Relaxed crystal structures

YNiIr2Si2 (Imma), relaxed in r2SCAN:
{"group": "Imma", "cell": {"a": 7.171, "b": 9.065, "c": 5.584}, "sites": [["Y", "4e", 0, 0.25, 0.7214], ["Ni", "4c", 0.25, 0.25, 0.25], ["Ir", "8f", 0.2804, 0, 0], ["Si", "8h", 0, 0.0881, 0.2001]]}

W2CoNiSi2 (Ama2), relaxed in r2SCAN:
{"group": "Ama2", "cell": {"a": 7.668, "b": 8.044, "c": 4.685}, "sites": [["W", "8c", 0.0635, 0.3307, 0], ["Si", "4a", 0, 0, 0.0034], ["Si", "4b", 0.25, 0.813, 0.0011], ["Co", "4b", 0.25, 0.0734, 0.2498], ["Ni", "4b", 0.25, 0.0734, 0.7491]]}

W2CoNiSi2 (Ama2), relaxed in r2SCAN:
{"group": "Ama2", "cell": {"a": 7.606, "b": 8.172, "c": 4.667}, "sites": [["W", "8c", 0.0637, 0.3336, 0], ["Si", "4a", 0, 0, -0.0185], ["Ni", "4b", 0.25, 0.8388, 0.0162], ["Si", "4b", 0.25, 0.0948, 0.2781], ["Co", "4b", 0.25, 0.0884, 0.7627]]}

W2CoNiSi2 (Ama2), no spin, relaxed in r2SCAN:
{"group": "Ama2", "cell": {"a": 7.608, "b": 8.148, "c": 4.667}, "sites": [["W", "8c", 0.0643, 0.3331, 0], ["Si", "4a", 0, 0, -0.0184], ["Ni", "4b", 0.25, 0.8387, 0.016], ["Si", "4b", 0.25, 0.0942, 0.279], ["Co", "4b", 0.25, 0.0884, 0.7634]]}

W2CoNiSi2 (C2/m), relaxed in r2SCAN:
{"group": "C2/m", "cell": {"a": 7.967, "b": 4.761, "c": 4.694, "beta": 125.59}, "sites": [["W", "4i", 0.6231, 0, 0.3785], ["Co", "2a", 0, 0, 0], ["Ni", "2c", 0, 0, 0.5], ["Si", "4e", 0.25, 0.25, 0]]}

Re2MnNiSi2 (Ama2), relaxed in r2SCAN:
{"group": "Ama2", "cell": {"a": 7.503, "b": 8.23, "c": 4.604}, "sites": [["Re", "8c", 0.0634, 0.3303, 0], ["Si", "4a", 0, 0, -0.0256], ["Ni", "4b", 0.25, 0.8425, 0.0164], ["Si", "4b", 0.25, 0.0985, 0.2673], ["Mn", "4b", 0.25, 0.0909, 0.7538]]}

W4Co2Ni3Be3 (Amm2), relaxed in r2SCAN:
{"group": "Amm2", "cell": {"a": 7.383, "b": 4.614, "c": 8.022}, "sites": [["W", "4c", 0.1885, 0, 0.333], ["W", "4c", 0.3114, 0, 0.6665], ["Be", "4c", 0.2502, 0, -0.004], ["Be", "2a", 0, 0, 0.832], ["Co", "4d", 0, 0.2488, 0.0844], ["Ni", "2b", 0.5, 0, 0.1669], ["Ni", "4e", 0.5, 0.2513, 0.916]]}

W2CoNiSi2 (P21/m), relaxed in r2SCAN:
{"group": "P2_1/m", "cell": {"a": 4.685, "b": 7.67, "c": 4.671, "beta": 120.57}, "sites": [["W", "4f", 0.3254, 0.0634, 0.6614], ["Si", "2a", 0, 0, 0], ["Si", "2e", 0.8091, 0.25, 0.626], ["Co", "2e", 0.3205, 0.25, 0.1455], ["Ni", "2e", 0.8208, 0.25, 0.1476]]}
